Relaxed structures: I41/a BaMoO4(101) on Pna21 MgSiN2(010)

2 cells of BaMoO4(101) on 3 of MgSiN2(010), with [1-1-1] along [101]; the film is strained by +4.7% and −2.9% in the plane and −0.8% along its normal. The learned potential PET-MAD placed the film on the substrate, for up to three pairs of terminations. DFT then relaxed up to 6 Å on each side of the interface, with the rest of the substrate held and the rest of the film rigid, and the same atoms of each slab alone.

The strained slab of I41/a BaMoO4(101) alone (16 Ba, 16 Mo and 64 O atoms), relaxed in r2SCAN+rVV10:
96
Lattice="4.9739 5.2609 0 -9.9478 5.2609 0 0 0 32" pbc="T T F"
O -2.037 2.227 6.628
O -4.524 7.488 6.628
Ba 0.531 1.472 6.776
Ba -1.955 6.733 6.776
O -4.812 2.878 6.893
O 2.649 2.877 6.892
O -7.226 5.156 7.467
O 0.235 5.156 7.467
Mo -3.25 2.921 7.699
Mo -5.737 8.181 7.699
O -2.855 4.643 7.993
O -5.342 9.904 7.992
O -0.291 2.777 8.867
O -2.778 8.038 8.867
Mo -7.242 4.476 9.076
Mo 0.219 4.476 9.076
O -3.334 2.082 9.269
O -5.821 7.343 9.269
O -5.631 4.381 9.815
O 1.83 4.38 9.815
O -8.341 5.465 10.072
O -0.88 5.465 10.072
Ba -1.115 0.722 10.336
Ba -3.602 5.983 10.336
Ba -7.446 7.58 11.559
Ba 0.015 7.58 11.559
O -0.224 2.92 11.77
O -2.711 8.181 11.77
O -2.889 3.912 12.05
O -5.376 9.172 12.05
O -5.132 6.173 12.521
O 2.329 6.173 12.521
Mo -1.303 3.843 12.83
Mo -3.789 9.104 12.83
O -8.232 5.521 13.092
O -0.771 5.521 13.092
O -5.744 3.697 13.844
O 1.716 3.697 13.844
Mo -5.212 5.374 14.104
Mo 2.249 5.374 14.104
O -1.383 3.045 14.413
O -3.87 8.306 14.413
O -3.626 5.305 14.886
O 3.835 5.305 14.886
O -6.291 6.297 15.165
O 1.17 6.297 15.165
Ba 0.932 1.636 15.377
Ba -1.555 6.897 15.377
Ba -2.922 3.181 16.626
Ba -5.409 8.442 16.626
O -5.648 3.781 16.838
O 1.813 3.781 16.838
O -8.313 4.773 17.118
O -0.853 4.773 17.118
O -0.608 1.774 17.589
O -3.095 7.034 17.589
Mo -6.726 4.705 17.898
Mo 0.734 4.705 17.898
O -6.195 6.383 18.16
O 1.266 6.383 18.16
O -3.708 4.559 18.912
O 3.753 4.559 18.912
Mo -0.688 0.975 19.172
Mo -3.175 6.236 19.172
O -6.807 3.907 19.481
O 0.654 3.907 19.481
O -9.05 6.166 19.953
O -1.589 6.166 19.953
O -1.767 1.898 20.233
O -4.254 7.159 20.233
Ba -4.492 2.498 20.445
Ba -6.979 7.759 20.445
Ba -0.869 4.083 21.676
Ba -3.356 9.344 21.676
O -3.59 4.614 21.943
O 3.871 4.614 21.943
O -6.294 5.68 22.197
O 1.167 5.68 22.197
O 1.357 2.716 22.767
O -1.13 7.977 22.767
Mo -4.687 5.594 22.947
Mo 2.774 5.594 22.947
O -1.696 2.034 23.156
O -4.183 7.295 23.156
O -9.051 5.419 24.058
O -1.59 5.419 24.058
Mo 1.289 1.883 24.342
Mo -1.198 7.144 24.342
O -4.688 4.907 24.553
O 2.773 4.907 24.553
O -7.096 7.192 25.144
O 0.365 7.192 25.144
Ba -2.494 3.335 25.27
Ba -4.981 8.596 25.27
O 0.07 2.57 25.405
O -2.417 7.831 25.405

The interface (16 Ba, 36 Mg, 16 Mo, 72 N, 64 O and 36 Si atoms), relaxed in r2SCAN+rVV10:
240
Lattice="4.9739 5.2609 0 -9.9478 5.2609 0 0 0 53.76" pbc="T T F"
N -4.306 2.891 7.341
N 0.668 2.891 7.341
N -4.306 8.152 7.341
Mg -5.025 4.757 7.496
Mg -0.051 4.757 7.496
Mg -5.025 10.018 7.496
Si -2.768 3.144 7.821
Si 2.206 3.144 7.821
N -7.038 4.677 7.762
N -2.064 4.677 7.762
N 2.91 4.677 7.762
Si -2.768 8.405 7.821
N -2.09 2.048 8.945
N -7.064 7.309 8.945
N -2.09 7.309 8.945
Mg -0.035 2.175 9.113
Si -7.532 5.628 9.13
Si -2.558 5.628 9.13
Si 2.416 5.628 9.13
Mg -5.009 7.436 9.113
Mg -0.035 7.436 9.113
N -9.258 5.516 9.315
N -4.284 5.516 9.315
N 0.69 5.516 9.315
N -6.772 5.019 10.569
N -1.798 5.019 10.569
N 3.176 5.019 10.569
Si -5.041 4.893 10.748
Si -0.067 4.893 10.748
Si -5.041 10.154 10.748
Mg -2.49 3.079 10.768
Mg 2.484 3.079 10.768
Mg -2.49 8.339 10.768
N -4.601 3.203 10.942
N 0.373 3.203 10.942
N -4.601 8.464 10.942
N 0.38 0.576 12.161
N -4.593 5.836 12.161
N 0.381 5.836 12.161
Si -0.065 2.261 12.359
Mg -7.463 5.702 12.376
Mg -2.489 5.702 12.376
Mg 2.485 5.702 12.376
Si -5.038 7.521 12.359
Si -0.065 7.521 12.359
N -1.793 2.373 12.551
N -6.767 7.634 12.551
N -1.793 7.634 12.551
N -4.28 2.888 13.784
N 0.694 2.888 13.784
N -4.28 8.148 13.784
Si -2.552 3 13.976
Si 2.422 3 13.976
Mg -4.976 4.82 13.959
Mg -0.003 4.82 13.959
Si -2.552 8.261 13.976
Mg -4.976 10.081 13.959
N -7.078 4.688 14.169
N -2.104 4.688 14.169
N 2.87 4.688 14.169
N -2.104 2.057 15.389
N -7.078 7.318 15.389
N -2.104 7.318 15.389
Mg -0.003 2.189 15.598
Si -7.525 5.631 15.581
Si -2.552 5.631 15.581
Si 2.422 5.631 15.581
Mg -4.976 7.45 15.598
Mg -0.003 7.45 15.598
N -9.254 5.518 15.774
N -4.28 5.518 15.774
N 0.694 5.518 15.774
N -6.767 5.004 17.006
N -1.793 5.004 17.006
N 3.181 5.004 17.006
Mg -2.489 3.072 17.182
Mg 2.484 3.072 17.182
Si -5.038 4.891 17.199
Si -0.065 4.891 17.199
Mg -2.489 8.332 17.182
Si -5.038 10.152 17.199
N -4.591 3.204 17.391
N 0.383 3.204 17.391
N -4.591 8.464 17.391
N 0.383 0.573 18.611
N -4.591 5.834 18.611
N 0.383 5.834 18.611
Si -0.065 2.261 18.804
Mg -7.463 5.702 18.821
Mg -2.489 5.702 18.821
Mg 2.485 5.702 18.821
Si -5.038 7.521 18.804
Si -0.065 7.521 18.804
N -1.793 2.373 18.996
N -6.767 7.634 18.996
N -1.793 7.634 18.996
N -4.28 2.888 20.229
N 0.694 2.888 20.229
N -4.28 8.148 20.229
Si -2.55 2.998 20.431
Si 2.424 2.995 20.431
Mg -4.972 4.824 20.412
Mg -0.018 4.805 20.392
Si -2.551 8.267 20.43
Mg -4.98 10.072 20.397
N -7.071 4.689 20.629
N -2.118 4.692 20.636
N 2.876 4.68 20.613
N -2.105 2.049 21.839
N -7.094 7.313 21.854
N -2.122 7.336 21.854
Mg 0.007 2.155 22.016
Si 2.418 5.615 22.028
Mg -0.015 7.428 21.983
Mg -4.982 7.46 22.028
Si -7.529 5.614 22.059
Si -2.561 5.646 22.059
N -9.263 5.466 22.217
N -4.297 5.528 22.234
N 0.683 5.497 22.184
N -6.786 5.008 23.508
N -1.798 5.049 23.494
N 3.167 4.967 23.457
Mg -2.519 3.136 23.636
Si -0.072 4.881 23.625
Mg 2.446 3.045 23.7
Si -5.057 4.892 23.66
Mg -2.526 8.333 23.721
Si -5.055 10.147 23.67
N -4.57 3.207 23.782
N 0.399 3.21 23.817
N -4.587 8.449 23.897
Si -0.267 7.319 24.844
N 0.387 0.613 25.004
Si -0.313 2.143 24.952
N 0.463 5.825 24.968
Si -5.256 7.327 25.007
N -4.559 5.787 25.08
Mg 2.45 5.841 25.217
N -1.855 2.424 25.391
Mg -7.561 5.647 25.465
Mg -2.495 5.736 25.531
N -6.8 7.591 25.495
N -1.727 7.648 25.481
O -7.491 4.853 27.333
O -2.509 5.058 27.434
Ba -4.853 3.789 27.601
O 0.2 4.214 27.682
Ba 2.709 3.359 27.927
O 4.619 5.048 27.988
O -4.942 7.133 28.373
O -2.684 2.159 28.498
Mo -1.07 5.055 28.529
Mo -8.7 5.103 28.656
O -0.665 6.762 28.818
O -8.447 6.754 29.216
O -5.722 4.932 29.831
O 1.721 4.998 29.863
Mo -5.106 6.595 30.026
O -1.371 4.316 30.116
Mo 2.261 6.677 30.069
O -3.649 9.291 30.064
O -1.103 1.302 30.835
O -3.539 6.471 30.845
O -6.241 7.704 30.849
O -3.808 2.383 31.103
Ba 0.887 2.96 31.322
Ba -1.486 8.086 31.27
Ba -2.887 4.473 32.527
Ba -5.374 9.733 32.527
O -5.613 5.073 32.739
O 1.848 5.073 32.739
O -8.279 6.065 33.019
O -0.818 6.065 33.019
O -0.573 3.065 33.49
O -3.06 8.326 33.49
Mo -6.691 5.997 33.799
Mo 0.769 5.997 33.799
O -3.673 2.413 34.061
O -6.16 7.674 34.061
O -3.673 5.85 34.813
O 3.788 5.85 34.813
Mo -0.653 2.267 35.073
Mo -3.14 7.528 35.073
O -6.772 5.199 35.382
O 0.689 5.199 35.382
O 0.933 2.197 35.855
O -1.554 7.458 35.855
O -1.732 3.19 36.134
O -4.219 8.45 36.134
Ba -4.457 3.79 36.346
Ba 3.004 3.79 36.346
Ba -8.311 5.334 37.595
Ba -0.851 5.334 37.595
O -1.089 0.674 37.806
O -3.576 5.935 37.806
O -6.242 6.927 38.087
O 1.219 6.927 38.087
O -5.997 3.927 38.558
O 1.464 3.927 38.558
Mo -2.168 1.598 38.867
Mo -4.655 6.859 38.867
O -1.636 3.275 39.128
O -4.123 8.536 39.128
O 0.851 1.451 39.881
O -1.636 6.712 39.881
Mo 1.384 3.129 40.141
Mo -1.103 8.39 40.141
O -4.735 6.061 40.449
O 2.726 6.061 40.449
O -4.491 3.059 40.922
O -6.978 8.32 40.922
O -7.156 4.051 41.202
O 0.305 4.051 41.202
Ba -2.42 4.651 41.413
Ba -4.907 9.912 41.413
Ba -6.258 6.236 42.645
Ba 1.203 6.236 42.645
O 0.969 1.506 42.912
O -1.518 6.767 42.912
O -1.735 2.572 43.165
O -4.222 7.833 43.165
O -4.032 4.87 43.736
O 3.429 4.87 43.736
Mo -0.128 2.487 43.915
Mo -2.615 7.748 43.915
O -7.085 4.188 44.125
O 0.376 4.188 44.125
O -6.98 7.572 45.026
O 0.481 7.572 45.026
Mo -4.1 4.036 45.311
Mo 3.361 4.036 45.311
O -0.129 1.8 45.522
O -2.616 7.061 45.522
O -2.537 4.085 46.113
O -5.024 9.346 46.113
Ba -7.883 5.488 46.239
Ba -0.422 5.488 46.239
O -5.319 4.723 46.374
O 2.142 4.723 46.374
